Relaxed structures: R-3m MgAl2Se4(0001) on R-3m NaErS2(10-11)

8 cells of MgAl2Se4(0001) on 4 of NaErS2(10-11), with [1-210] along [1-210]; the film is strained by +1.0% and −1.0% in the plane and +0.4% along its normal. The learned potential PET-MAD placed the film on the substrate, for up to three pairs of terminations. DFT then relaxed up to 6 Å on each side of the interface, with the rest of the substrate held and the rest of the film rigid, and the same atoms of each slab alone.

The interface (32 Al, 24 Er, 16 Mg, 24 Na, 48 S and 64 Se atoms), relaxed in r2SCAN+rVV10:
208
Lattice="-7.828 0 0 3.914 -13.285 0 0 0 60.48" pbc="T T F"
Na -1.991 -9.874 7.81
Na -3.948 -3.232 7.81
S -3.885 -8.068 8.287
S -0.028 -8.146 8.333
S -1.985 -1.504 8.333
S -5.842 -1.426 8.287
Er 1.935 -6.751 9.33
Er -0.022 -0.109 9.33
Er -1.934 -6.662 9.373
Er -3.891 -0.019 9.373
S 1.982 -11.553 10.102
S -1.981 -11.514 10.05
S -3.938 -4.872 10.05
S 0.025 -4.911 10.102
Na -3.943 -9.588 10.852
Na 0.029 -9.601 10.867
Na -1.928 -2.958 10.867
Na -5.9 -2.946 10.852
S -1.968 -7.656 11.818
S 1.968 -7.664 11.814
S -3.925 -1.014 11.818
S 0.011 -1.022 11.814
Er 1.962 -12.558 12.623
Er -1.96 -12.548 12.627
Er -3.917 -5.906 12.627
Er 0.005 -5.916 12.623
S -3.914 -10.891 13.52
S 0 -10.891 13.52
S -5.871 -4.248 13.52
S -1.957 -4.248 13.52
Na -1.957 -8.949 14.331
Na 1.957 -8.949 14.331
Na -3.914 -2.306 14.331
Na 0 -2.306 14.331
S -3.914 -7.007 15.143
S 0 -7.007 15.143
S -5.871 -0.364 15.143
S -1.957 -0.364 15.143
Er -3.914 -11.982 16.002
Er 0 -11.982 16.002
Er -5.871 -5.339 16.002
Er -1.957 -5.339 16.002
S -1.957 -10.314 16.86
S 1.957 -10.314 16.86
S -3.914 -3.672 16.86
S 0 -3.672 16.86
Na -3.914 -8.372 17.672
Na 0 -8.372 17.672
Na -5.871 -1.73 17.672
Na -1.957 -1.73 17.672
S -3.914 -13.073 18.483
S 0 -13.073 18.483
S -5.871 -6.43 18.483
S -1.957 -6.43 18.483
Er -1.957 -11.405 19.342
Er 1.957 -11.405 19.342
Er -3.914 -4.763 19.342
Er 0 -4.763 19.342
S -3.914 -9.738 20.2
S 0 -9.738 20.2
S -5.871 -3.095 20.2
S -1.957 -3.095 20.2
Na -1.957 -7.796 21.012
Na 1.957 -7.796 21.012
Na -3.914 -1.153 21.012
Na 0 -1.153 21.012
S -1.957 -12.496 21.823
S 1.957 -12.496 21.823
S -3.914 -5.854 21.823
S 0 -5.854 21.823
Er -3.915 -10.84 22.692
Er 0.003 -10.843 22.68
Er -5.875 -4.199 22.692
Er -1.957 -4.205 22.682
S -1.947 -9.121 23.489
S 1.951 -9.115 23.494
S -3.908 -2.481 23.485
S -0.012 -2.472 23.486
Na 0.039 -7.164 24.478
Na -3.953 -7.149 24.469
Na -5.912 -0.507 24.451
Na -1.919 -0.519 24.466
S 0.022 -11.861 25.227
S -3.929 -11.832 25.2
S -5.898 -5.181 25.205
S -1.945 -5.218 25.244
Er -1.971 -10.093 25.904
Er 1.987 -10.025 25.937
Er -3.943 -3.442 25.903
Er 0.009 -3.37 25.928
S -0.013 -8.694 26.942
S -3.881 -8.639 26.919
S -5.862 -1.978 26.911
S -1.99 -2.032 26.929
Na -3.902 -0.217 27.432
Na -1.922 -6.874 27.485
Se -1.25 -10.382 30.182
Se 2.66 -10.37 30.166
Se 0.734 -7.013 30.209
Se -5.129 -3.725 30.18
Se -1.206 -3.739 30.197
Se -7.115 -0.371 30.187
Se -3.158 -7.005 30.272
Se -3.211 -0.371 30.29
Al -3.203 -9.281 31.224
Al 0.715 -9.261 31.226
Al -3.178 -2.651 31.242
Al 0.742 -2.602 31.231
Al -1.283 -12.572 31.301
Al 2.7 -12.56 31.276
Al -5.152 -5.915 31.279
Al -1.187 -5.924 31.318
Se -3.195 -9.312 33.516
Se 0.72 -9.312 33.518
Se -3.182 -2.671 33.531
Se 0.732 -2.667 33.522
Se -1.238 -12.63 33.578
Se 2.682 -12.63 33.559
Se -5.142 -5.99 33.56
Se -1.226 -5.988 33.592
Mg -1.231 -10.402 34.982
Mg 2.683 -10.402 34.982
Mg -3.188 -7.08 34.982
Mg 0.726 -7.08 34.982
Mg -5.145 -3.759 34.982
Mg -1.231 -3.759 34.982
Mg -7.102 -0.438 34.982
Mg -3.188 -0.438 34.982
Se -3.189 -11.496 36.417
Se 0.725 -11.496 36.417
Se -5.146 -8.175 36.417
Se -1.232 -8.175 36.417
Se -3.189 -4.853 36.417
Se 0.725 -4.853 36.417
Se -5.146 -1.532 36.417
Se -1.232 -1.532 36.417
Al -3.188 -11.521 38.705
Al 0.726 -11.521 38.705
Al -5.145 -8.199 38.705
Al -1.231 -8.199 38.705
Al -3.188 -4.878 38.705
Al 0.726 -4.878 38.705
Al -5.145 -1.557 38.705
Al -1.231 -1.557 38.705
Se -1.232 -10.423 39.758
Se 2.682 -10.423 39.758
Se -3.189 -7.101 39.758
Se 0.725 -7.101 39.758
Se -5.146 -3.78 39.758
Se -1.232 -3.78 39.758
Se -7.103 -0.459 39.758
Se -3.189 -0.459 39.758
Se -3.187 -11.485 43.112
Se 0.727 -11.485 43.112
Se -5.144 -8.164 43.112
Se -1.23 -8.164 43.112
Se -3.187 -4.843 43.112
Se 0.727 -4.843 43.112
Se -5.144 -1.522 43.112
Se -1.23 -1.522 43.112
Al -1.231 -10.388 44.165
Al 2.683 -10.388 44.165
Al -3.188 -7.067 44.165
Al 0.726 -7.067 44.165
Al -5.145 -3.745 44.165
Al -1.231 -3.745 44.165
Al -7.102 -0.424 44.165
Al -3.188 -0.424 44.165
Se -1.231 -10.415 46.452
Se 2.683 -10.415 46.452
Se -3.188 -7.094 46.452
Se 0.726 -7.094 46.452
Se -5.145 -3.773 46.452
Se -1.231 -3.773 46.452
Se -7.102 -0.451 46.452
Se -3.188 -0.451 46.452
Mg -3.188 -11.508 47.886
Mg 0.726 -11.508 47.886
Mg -5.145 -8.187 47.886
Mg -1.231 -8.187 47.886
Mg -3.188 -4.866 47.886
Mg 0.726 -4.866 47.886
Mg -5.145 -1.545 47.886
Mg -1.231 -1.545 47.886
Se -1.231 -12.604 49.319
Se 2.683 -12.604 49.319
Se -3.188 -9.282 49.319
Se 0.726 -9.282 49.319
Se -5.145 -5.961 49.319
Se -1.231 -5.961 49.319
Se -3.188 -2.64 49.319
Se 0.726 -2.64 49.319
Al -1.232 -12.667 51.604
Al 2.682 -12.667 51.604
Al -3.189 -9.346 51.604
Al 0.725 -9.346 51.604
Al -5.146 -6.024 51.604
Al -1.232 -6.024 51.604
Al -3.189 -2.703 51.604
Al 0.725 -2.703 51.604
Se -3.19 -11.57 52.662
Se 0.724 -11.57 52.662
Se -5.147 -8.249 52.662
Se -1.233 -8.249 52.662
Se -3.19 -4.928 52.662
Se 0.724 -4.928 52.662
Se -5.147 -1.606 52.662
Se -1.233 -1.606 52.662

The strained slab of R-3m MgAl2Se4(0001) alone (32 Al, 16 Mg and 64 Se atoms), relaxed in r2SCAN+rVV10:
112
Lattice="-7.828 0 0 3.914 -13.285 0 0 0 35.84" pbc="T T F"
Se -1.235 -10.356 6.709
Se 2.675 -10.351 6.69
Se -3.193 -7.031 6.7
Se 0.729 -7.04 6.709
Se -5.144 -3.706 6.696
Se -1.225 -3.719 6.7
Se -7.104 -0.398 6.706
Se -3.2 -0.392 6.694
Al 2.677 -12.586 7.744
Al -3.18 -2.613 7.744
Al -1.237 -12.584 7.761
Al -3.198 -9.263 7.753
Al 0.725 -9.265 7.763
Al -5.149 -5.924 7.755
Al -1.23 -5.941 7.76
Al 0.725 -2.617 7.759
Se -1.233 -12.632 10.044
Se 2.676 -12.631 10.028
Se -3.192 -9.305 10.043
Se 0.722 -9.307 10.049
Se -5.151 -5.983 10.042
Se -1.233 -5.985 10.047
Se -3.191 -2.664 10.027
Se 0.723 -2.667 10.041
Mg -1.235 -10.398 11.475
Mg 2.679 -10.398 11.475
Mg -3.192 -7.077 11.475
Mg 0.722 -7.077 11.475
Mg -5.149 -3.756 11.475
Mg -1.235 -3.756 11.475
Mg -7.106 -0.434 11.475
Mg -3.192 -0.434 11.475
Se -3.193 -11.492 12.909
Se 0.721 -11.492 12.909
Se -5.15 -8.171 12.909
Se -1.236 -8.171 12.909
Se -3.193 -4.85 12.909
Se 0.721 -4.85 12.909
Se -5.15 -1.529 12.909
Se -1.236 -1.529 12.909
Al -3.192 -11.517 15.197
Al 0.722 -11.517 15.197
Al -5.149 -8.196 15.197
Al -1.235 -8.196 15.197
Al -3.192 -4.875 15.197
Al 0.722 -4.875 15.197
Al -5.149 -1.553 15.197
Al -1.235 -1.553 15.197
Se -1.236 -10.419 16.25
Se 2.678 -10.419 16.25
Se -3.193 -7.098 16.25
Se 0.721 -7.098 16.25
Se -5.15 -3.777 16.25
Se -1.236 -3.777 16.25
Se -7.107 -0.455 16.25
Se -3.193 -0.455 16.25
Se -3.191 -11.482 19.604
Se 0.723 -11.482 19.604
Se -5.148 -8.161 19.604
Se -1.234 -8.161 19.604
Se -3.191 -4.839 19.604
Se 0.723 -4.839 19.604
Se -5.148 -1.518 19.604
Se -1.234 -1.518 19.604
Al -1.236 -10.384 20.657
Al 2.679 -10.384 20.657
Al -3.192 -7.063 20.657
Al 0.721 -7.063 20.657
Al -5.15 -3.742 20.657
Al -1.236 -3.742 20.657
Al -7.106 -0.421 20.657
Al -3.192 -0.421 20.657
Se -1.236 -10.412 22.944
Se 2.678 -10.412 22.944
Se -3.193 -7.09 22.944
Se 0.721 -7.09 22.944
Se -5.15 -3.769 22.944
Se -1.236 -3.769 22.944
Se -7.107 -0.448 22.944
Se -3.193 -0.448 22.944
Mg -3.192 -11.505 24.378
Mg 0.722 -11.505 24.378
Mg -5.149 -8.184 24.378
Mg -1.235 -8.184 24.378
Mg -3.192 -4.863 24.378
Mg 0.722 -4.863 24.378
Mg -5.149 -1.541 24.378
Mg -1.235 -1.541 24.378
Se -1.236 -12.6 25.811
Se 2.678 -12.6 25.811
Se -3.192 -9.279 25.811
Se 0.721 -9.279 25.811
Se -5.149 -5.958 25.811
Se -1.236 -5.958 25.811
Se -3.192 -2.636 25.811
Se 0.722 -2.636 25.811
Al -1.236 -12.664 28.096
Al 2.678 -12.664 28.096
Al -3.193 -9.342 28.096
Al 0.721 -9.342 28.096
Al -5.15 -6.021 28.096
Al -1.236 -6.021 28.096
Al -3.193 -2.7 28.096
Al 0.721 -2.7 28.096
Se -3.194 -11.567 29.154
Se 0.72 -11.567 29.154
Se -5.151 -8.245 29.154
Se -1.237 -8.245 29.154
Se -3.194 -4.924 29.154
Se 0.72 -4.924 29.154
Se -5.151 -1.603 29.154
Se -1.237 -1.603 29.154
